Relaxed structures: amorphous Hf59Ti24Ta17 oxide

A learned potential made each cell by melting and quenching, and DFT then relaxed it at 0 K.

A cell of the glass, with its volume free (Hf19O69Ta6Ti8), relaxed in r2SCAN+rVV10:
102
Lattice="10.6417 0 0 0 10.6417 0 0 0 10.6417" pbc="T T T"
O 9.592 1.478 0.013
O 4.74 0.787 0.066
Hf 0.471 7.41 0.066
Hf 4.233 2.901 0.292
Ti 2.819 10.639 0.294
O 1.878 8.949 0.385
O 7.868 3.524 0.747
O 9.671 8.801 0.684
Ta 0.56 1.925 0.909
Hf 7.982 5.632 0.928
O 7.343 0.398 1
O 2.649 1.903 1.014
Ti 4.05 6.146 0.986
Ti 7.974 8.801 1.088
O 2.265 6.632 1.172
O 10.13 5.915 1.349
O 6.051 5.771 1.678
O 0.963 0.308 1.82
O 5.501 2.533 1.798
O 3.755 9.964 1.766
Hf 5.52 0.389 2.155
O 3.926 4.523 2.204
O 6.305 9.172 2.247
O 10.179 2.925 2.28
O 8.003 7.365 2.272
Hf 2.491 8.491 2.396
O 4.189 7.291 2.625
Ti 10.463 4.811 2.845
O 0.4 8.5 2.802
O 8.001 4.707 2.951
Hf 5.907 4.121 3.091
O 9.317 0.443 3.246
O 1.486 4.664 3.238
Hf 6.212 7.439 3.352
O 6.94 1.345 3.523
Ti 0.29 10.371 3.536
Hf 8.757 2.254 3.741
O 2.19 9.93 3.792
Hf 3.225 5.574 3.881
O 4.529 0.705 4
O 9.849 6.211 4.092
O 2.117 7.225 4.132
O 5.302 5.688 4.226
Ti 0.318 7.611 4.474
O 0.92 1.311 4.594
O 9.889 3.854 4.632
O 4.662 3.233 4.832
O 7.195 3.452 4.824
O 5.7 8.74 4.859
Hf 8.29 5.238 5.104
O 7.42 7.033 5.078
Hf 2.854 0.513 5.174
Hf 5.923 1.656 5.241
O 10.481 9.295 5.198
O 9.152 1.809 5.83
O 2.78 5.035 5.758
O 3.39 9.284 5.814
Hf 0.372 2.787 5.985
O 0.417 7.112 6.311
O 7.237 10.576 6.255
O 2.293 2.298 6.391
Ta 6.679 8.611 6.42
O 4.419 1.122 6.617
Hf 3.826 3.576 6.721
O 0.506 4.548 7.104
O 8.501 8.3 7.074
O 1.685 10.475 7.119
O 6.565 2.229 7.186
O 8.235 5.094 7.166
O 5.539 4.557 7.316
Hf 10.593 8.9 7.308
O 3.789 7.145 7.435
Ta 8.35 1.043 7.451
Hf 1.812 6.159 7.464
Ta 3.367 9.041 7.594
O 6.299 7.157 7.721
O 5.347 9.491 7.724
O 0.343 2.241 7.983
O 9.677 10.561 7.965
Ti 7.029 3.925 8.201
O 3.264 4.893 8.203
O 1.706 8.181 8.228
Ti 1.93 1.286 8.292
Hf 5.219 0.899 8.57
Hf 8.2 6.846 8.593
O 8.554 2.756 8.656
Ta 4.852 5.998 8.715
O 3.569 2.334 8.764
O 7.228 0.488 9.009
Hf 10.506 4.144 9.008
O 9.971 7.811 8.986
O 3.382 10.422 9.006
O 0.985 5.869 9.297
O 6.666 5.34 9.403
O 6.047 2.688 9.623
O 9.069 5.337 9.735
O 1.306 0.794 9.922
O 4.5 7.236 10.122
O 4.35 4.8 10.318
O 7.56 7.519 10.423
Ta 7.747 1.864 10.533
O 0.937 3.477 10.499

A cell of the glass, with its volume free (Hf20O68Ta4Ti9), relaxed in r2SCAN+rVV10:
101
Lattice="10.713 0 0 0 10.713 0 0 0 10.713" pbc="T T T"
O 4.14 9.813 0.22
Hf 9.432 10.346 0.294
Hf 2.066 10.11 0.422
O 5.146 1.622 0.574
O 2.359 1.444 0.768
O 6.464 9.034 0.902
O 7.925 0.776 1.01
Hf 9.22 4.115 1.032
O 2.587 5.464 0.964
O 9.106 6.104 1.122
Ta 8.001 7.595 1.204
O 0.316 0.169 1.447
O 4.333 7.671 1.428
Ti 0.644 2.122 1.508
O 7.351 3.589 1.494
O 1.668 8.389 1.494
Ta 6.698 1.871 1.785
O 0.502 4.191 1.784
O 9.377 8.84 1.923
Ti 5.056 9.292 2.096
Hf 3.61 1.517 2.37
O 9.71 2.391 2.429
Hf 2.838 6.73 2.435
O 3.304 10.16 2.452
O 5.554 0.482 2.814
O 4.735 3.159 2.779
O 7.09 7.255 2.781
O 1.702 2.272 3.049
O 0.647 6.564 3.014
Hf 0.379 8.727 3.083
O 4.558 6.146 3.503
O 7.464 1.731 3.628
Ta 0.593 4.771 3.586
O 9.385 4.725 3.841
O 2.581 4.824 3.936
O 5.204 8.939 3.954
O 1.231 10.295 4.031
O 2.283 7.981 4.075
Ti 9.101 2.503 4.264
Ta 4.554 4.327 4.268
O 6.412 4.879 4.346
Ti 6.282 6.68 4.346
O 8.189 9.711 4.277
O 3.316 1.14 4.379
Hf 3.227 9.779 4.611
Hf 6.574 0.141 4.701
O 9.917 1.109 4.986
Hf 1.212 1.451 4.966
O 0.36 3.346 5.03
O 10.495 8.252 5.037
O 5.32 2.385 5.219
O 8.063 6.975 5.27
Ti 8.759 8.695 5.626
O 8.242 3.381 5.65
O 0.389 5.735 5.757
O 4.8 10.554 5.903
Hf 9.033 5.233 5.972
O 5.35 6.874 5.981
Hf 1.584 7.465 6.011
Ti 3.997 1.609 6.237
O 2.477 2.711 6.232
O 4.617 4.334 6.23
O 3.336 8.478 6.22
O 7.182 1.186 6.281
O 2.205 0.18 6.389
O 7.043 9.406 6.461
Hf 6.528 3.152 6.886
Hf 5.231 8.711 6.899
Hf 1.354 4.218 6.98
O 7.306 5.065 7.012
O 2.576 5.921 6.957
O 9.363 9.47 7.347
O 1.048 8.622 7.536
O 10.137 4.037 7.566
Hf 4.588 5.762 7.651
O 0.384 1.546 7.849
Hf 7.982 0.232 7.854
O 4.867 1.854 7.855
O 9.051 6.631 7.929
Ti 1.265 10.677 8.025
O 7.971 2.4 8.193
O 5.951 7.236 8.328
O 4.58 9.322 8.648
O 5.748 4.477 8.68
Ti 9.668 2.679 8.847
Hf 10.227 8.025 8.781
O 2.06 4.212 8.88
Hf 7.474 5.672 8.937
O 2.636 0.277 9.163
O 6.591 10.7 9.168
O 9.274 0.734 9.364
O 3.724 6.621 9.433
Hf 4.755 0.571 9.52
O 0.709 6.682 9.646
O 8.677 4.289 9.802
O 0.498 9.723 9.811
Ti 2.165 5.68 9.942
Hf 5.126 7.995 10.154
O 8.801 8.581 10.173
O 10.442 2.709 10.628
O 6.773 6.71 10.607

A cell of the glass, with its volume free (Hf19O69Ta6Ti8), relaxed in r2SCAN+rVV10:
102
Lattice="10.8005 0 0 0 10.8005 0 0 0 10.8005" pbc="T T T"
O 1.523 2.244 0.049
Hf 0.566 4.086 0.078
Hf 3.249 9.195 0.089
O 2.199 5.254 0.151
Hf 6.655 8.493 0.232
O 9.476 3.803 0.663
O 5.973 1.911 0.831
O 8.604 7.9 0.763
O 1.514 8.33 0.858
O 4.994 9.858 0.978
O 2.268 0.047 1.05
Hf 3.798 6.01 1.134
O 9.457 10.416 1.228
O 5.832 6.875 1.344
O 5.082 4.391 1.426
Ti 0.575 10.052 1.412
O 8.346 5.576 1.984
Ti 1.829 1.86 2.108
O 0.984 3.572 2.067
O 3.626 7.937 2.082
O 7.03 9.228 2.204
O 3.636 2.119 2.392
Ti 9.076 3.744 2.446
Ti 8.88 8.961 2.377
O 10.659 8.494 2.501
O 0.421 0.837 2.625
Ta 5.472 2.451 2.635
O 7.28 3.466 2.551
Hf 6.546 5.492 2.808
O 2.499 5.755 2.767
Hf 1.726 7.749 3.021
Hf 5.223 8.884 2.95
O 1.796 9.723 3.403
O 9.281 2.306 3.642
O 10.142 4.763 3.701
O 8.494 7.511 3.666
O 5.936 1.129 3.784
O 9.144 10.164 3.881
O 5.431 4.003 4.003
Hf 1.376 4.576 3.954
O 5.827 7.124 3.971
O 4.21 10.108 4.075
O 1.86 2.67 4.226
O 0.587 6.729 4.48
Ta 9.914 0.83 4.584
Ti 9.506 6.301 4.66
O 7.711 5.375 4.787
O 2.724 7.891 4.851
O 6.554 9.471 4.927
Ti 7.159 7.836 5.142
Ta 2.521 9.882 5.142
O 0.896 0.421 5.327
Hf 5.358 0.25 5.649
Hf 6.55 3.947 5.723
O 3.398 0.892 5.799
O 2.258 4.888 5.868
O 8.924 7.614 5.983
O 8.909 0.76 6.18
O 6.26 2.021 6.158
Hf 1.787 2.102 6.183
O 10.744 2.889 6.292
O 10.443 5.571 6.356
Hf 1.491 6.907 6.478
O 1.39 9.026 6.52
O 4.169 9.487 6.51
O 5.291 4.78 6.843
O 6.678 7.624 6.982
O 8.167 3.455 7.099
O 3.556 6.889 7.233
Ta 9.916 4.16 7.507
Hf 7.681 1.443 7.623
Hf 3.518 4.858 7.69
Hf 4.916 8.214 7.724
O 6.162 0.04 7.768
O 1.373 0.742 7.94
O 2.762 2.893 7.892
Hf 8.727 7.537 7.984
O 0.019 7.607 8.018
Hf 0.543 9.608 8.304
O 1.74 5.797 8.381
O 9.051 5.615 8.601
O 9.235 9.475 8.596
O 0.131 3.59 8.959
O 6.459 2.236 9.138
O 9.042 1.334 9.165
O 2.028 8.611 9.183
Ta 2.466 1.569 9.353
O 3.492 10.744 9.436
O 4.488 4.718 9.484
O 7.432 7.295 9.559
O 5.193 8.974 9.55
Hf 5.514 0.451 9.875
Ti 1.554 6.846 9.875
O 4.138 2.17 10.019
Ti 9.149 10.665 10.121
O 0.281 10.369 10.225
O 3.507 7.179 10.347
Ta 5.705 3.556 10.363
O 7.16 4.644 10.4
O 7.297 10.358 10.377
O 10.704 6.097 10.618
Hf 8.656 5.971 10.762

A cell of the glass, with its volume free (Hf19O69Ta6Ti8), relaxed in r2SCAN+rVV10:
102
Lattice="10.8289 0 0 0 10.8289 0 0 0 10.8289" pbc="T T T"
Ta 10.489 0.084 0.133
O 10.792 6.891 0.144
O 6.641 6.23 0.211
O 3.885 9.978 0.283
O 8.641 0.507 0.399
O 3.431 3.335 0.426
Hf 8.755 6.34 0.478
Hf 5.677 7.95 0.916
O 5.804 1.53 1.003
O 10.777 1.935 1.097
Hf 1.589 3.31 1.334
Ta 2.388 10.093 1.497
O 2.193 8.249 1.668
Hf 7.141 0.28 1.785
O 2.468 1.381 1.793
Ta 4.477 2.616 1.793
O 8.5 2.878 1.755
O 7.815 7.749 1.808
O 0.358 10.189 1.811
O 1.844 5.203 2.032
Hf 0.833 6.888 2.085
O 9.671 5.966 2.288
O 5.859 9.632 2.391
O 5.554 4.051 2.485
O 4.949 7.191 2.731
O 9.076 0.389 2.913
Ti 10.013 2.021 2.872
O 2.98 3.281 3.019
O 10.37 8.143 3.113
O 0.453 3.438 3.178
O 2.577 10.35 3.385
O 4.374 1.434 3.473
O 6.82 1.41 3.505
Hf 7.422 3.358 3.46
Ta 8.628 7.25 3.46
O 7.549 5.414 3.566
Ti 2.492 1.373 3.817
Hf 5.516 5.699 3.936
O 0.465 1.086 4.016
Ti 5.452 8.796 3.997
Hf 10.44 9.996 3.961
Hf 1.999 4.658 4.199
O 1.296 6.566 4.176
O 8.578 9.127 4.345
O 9.113 2.817 4.396
O 6.75 7.535 4.42
O 6.102 3.446 5.03
O 3.857 5.03 5.019
O 3.981 8.489 5.012
O 6 10.215 5.076
Hf 5.416 1.403 5.186
O 2.039 2.661 5.253
O 9.285 6.713 5.347
O 1.065 9.023 5.327
O 3.388 0.342 5.717
Hf 10.721 2.88 5.683
O 0.601 4.776 5.785
O 9.778 10.762 5.839
O 6.065 5.801 5.95
Hf 7.857 10.191 6.009
Hf 0.465 6.947 6.087
Ti 7.633 6.747 6.297
Ta 2.747 9.19 6.271
O 7.073 1.241 6.451
O 4.382 2.563 6.608
Ti 4.966 4.334 6.621
O 2.37 7.356 6.881
O 7.36 8.457 6.9
O 0.532 1.532 6.997
O 9.314 3.202 7.123
Hf 2.58 1.624 7.189
O 10.564 8.469 7.462
Ti 7.727 2.551 7.629
O 1.792 10.4 7.693
O 6.452 3.852 7.817
O 8.044 5.922 7.765
Hf 10.501 10.646 7.777
O 2.075 3.483 7.94
O 3.936 9.127 7.976
O 8.418 10.401 8.028
O 4.607 5.382 8.143
O 0.194 6.096 8.087
O 3.589 1.007 8.848
Hf 3.725 7.178 8.808
O 5.962 7.445 8.76
Ta 1.145 4.686 8.949
Hf 7.46 8.866 9.029
Hf 6.6 5.546 9.082
Ti 0.182 7.795 9.233
O 7.81 2.153 9.341
O 10.393 1.3 9.436
O 1.879 8.285 9.387
Ti 3.087 10.246 9.383
O 2.45 5.688 9.616
O 8.713 7.55 9.686
O 10.309 9.521 9.71
O 8.449 4.641 10.235
O 0.322 3.892 10.483
O 1.621 10.765 10.546
Hf 9.187 2.774 10.601
O 4.186 7.379 10.662
O 6.693 9.463 10.753
